Relaxed structures from a DFT study of In on Zn's site next to a vacancy of Zn in ZnO (P63mc)

They can include metastable forms, forms that only their symmetry keeps from distorting, and reference structures, such as a clean host or a free molecule. Many lattices were held, and may come from another functional. Learned potentials proposed many of the starting structures, and made any amorphous part.

A supercell with the defect (1 In, 70 O and 68 Zn atoms, charge -1), relaxed in r2SCAN:
139
Lattice="0 11.2078 -5.2115 8.0885 -8.4059 -5.2115 -8.0885 -8.4059 -5.2115" pbc="T T T"
O -0.013 -9.342 -13.664
O 0.005 -3.74 -13.66
Zn 1.617 -4.689 -13.054
Zn 0.005 -7.471 -13.049
Zn -1.605 -4.682 -13.014
Zn 0.004 -1.873 -13.008
Zn 3.227 -1.875 -13.023
Zn -3.241 -1.839 -13.031
O -0.014 -13.038 -11.051
O -1.633 -10.266 -11.067
O -3.231 -7.473 -11.061
O 0.004 -7.48 -11.077
O 1.617 -4.687 -11.078
O 3.226 -1.876 -11.054
O 1.644 0.926 -11.054
O 4.817 0.924 -11.057
O 1.602 -10.26 -11.05
O -1.589 -4.704 -11.041
O -3.17 -1.923 -11.043
O 0.025 -1.887 -11.039
O -1.533 0.91 -11.036
O -4.686 0.838 -10.838
In -6.407 1.831 -10.768
Zn -4.807 -1.03 -10.457
Zn -3.13 1.88 -10.461
Zn -0.051 -14.885 -10.415
Zn -1.647 -12.114 -10.409
Zn 1.606 -12.12 -10.418
Zn -0.031 -9.342 -10.409
Zn -1.615 -6.575 -10.396
Zn 1.624 -6.556 -10.445
Zn -3.208 -3.777 -10.42
Zn 0.011 -3.75 -10.407
Zn 3.223 -3.741 -10.432
Zn -1.592 -0.946 -10.405
Zn 1.621 -0.931 -10.406
Zn 4.833 -0.94 -10.416
Zn 0.048 1.877 -10.407
Zn 3.225 1.888 -10.4
Zn 6.399 1.883 -10.422
O -6.491 1.872 -8.568
O 3.217 -9.328 -8.475
O -3.083 -9.247 -8.47
O -4.835 -6.485 -8.452
O 1.614 -6.541 -8.47
O 4.831 -6.535 -8.472
O 3.228 -3.723 -8.461
O 6.447 -3.712 -8.461
O 6.471 1.86 -8.457
O -1.62 4.661 -8.454
O -1.589 -12.156 -8.44
O 1.621 -12.151 -8.444
O 0.027 -9.347 -8.443
O -1.595 -6.501 -8.429
O -6.483 -3.729 -8.449
O -3.22 -3.728 -8.442
O 0.017 -3.709 -8.432
O -4.856 -0.976 -8.441
O -1.592 -0.945 -8.42
O 1.623 -0.925 -8.437
O 4.834 -0.926 -8.45
O -3.196 1.88 -8.445
O 0.028 1.852 -8.425
O 3.229 1.874 -8.427
O 1.597 4.645 -8.439
O 4.886 4.642 -8.443
O -4.855 4.667 -8.449
Zn -4.841 0.927 -7.941
Zn -1.648 -10.28 -7.813
Zn 1.619 -10.281 -7.82
Zn 4.802 -10.282 -7.824
Zn -3.243 -7.486 -7.827
Zn -0.007 -7.488 -7.825
Zn 3.224 -7.469 -7.82
Zn -1.6 -4.651 -7.814
Zn 1.625 -4.678 -7.827
Zn 4.84 -4.666 -7.834
Zn -4.849 -4.632 -7.821
Zn -6.483 -1.863 -7.811
Zn -3.226 -1.861 -7.817
Zn 0.032 -1.855 -7.752
Zn 3.224 -1.865 -7.786
Zn 6.446 -1.854 -7.811
Zn -1.602 0.931 -7.821
Zn 1.635 0.92 -7.757
Zn 4.849 0.938 -7.808
Zn -3.233 3.732 -7.828
Zn -0.005 3.727 -7.819
Zn 3.241 3.765 -7.825
Zn -1.642 6.52 -7.822
Zn 1.634 6.561 -7.827
O 6.468 -7.469 -5.851
O -6.473 -7.332 -5.871
O 1.625 -4.669 -5.866
O 4.859 -4.663 -5.87
O -4.863 0.938 -5.926
O -0.12 9.274 -5.88
O 0.019 -7.47 -5.838
O 3.241 -7.464 -5.842
O -3.229 -7.447 -5.829
O -1.612 -4.655 -5.833
O -4.851 -4.624 -5.841
O -3.233 -1.852 -5.839
O 3.214 -1.857 -5.826
O 0.042 -1.85 -5.773
O -1.62 0.936 -5.841
O 1.625 0.901 -5.776
O -3.252 3.728 -5.85
O -0.01 3.732 -5.841
O 3.238 3.739 -5.84
O -1.655 6.515 -5.847
O 1.6 6.529 -5.832
Zn -4.808 -6.474 -5.207
Zn -1.595 -6.529 -5.224
Zn 1.63 -6.512 -5.196
Zn 4.847 -6.505 -5.199
Zn -3.221 -3.712 -5.215
Zn 0.028 -3.743 -5.22
Zn 3.242 -3.71 -5.152
Zn -4.863 -0.911 -5.246
Zn -1.607 -0.93 -5.22
Zn -3.257 1.852 -5.241
Zn 0 1.863 -5.22
Zn 3.254 1.867 -5.222
Zn -1.637 4.646 -5.218
Zn 1.613 4.659 -5.218
Zn -0.035 7.407 -5.208
Zn 4.821 -0.947 -5.137
Zn 1.681 -0.958 -4.98
O 3.239 -3.921 -3.274
O -0.032 -3.774 -3.242
O -3.251 -3.742 -3.237
O -1.697 -0.925 -3.245
O -0.058 1.932 -3.244
O 1.47 -0.838 -3.037
Zn -0.086 -1.906 -2.701
Zn 1.604 1.045 -2.691
Zn -1.635 0.937 -2.624
Zn -0.028 3.783 -2.603
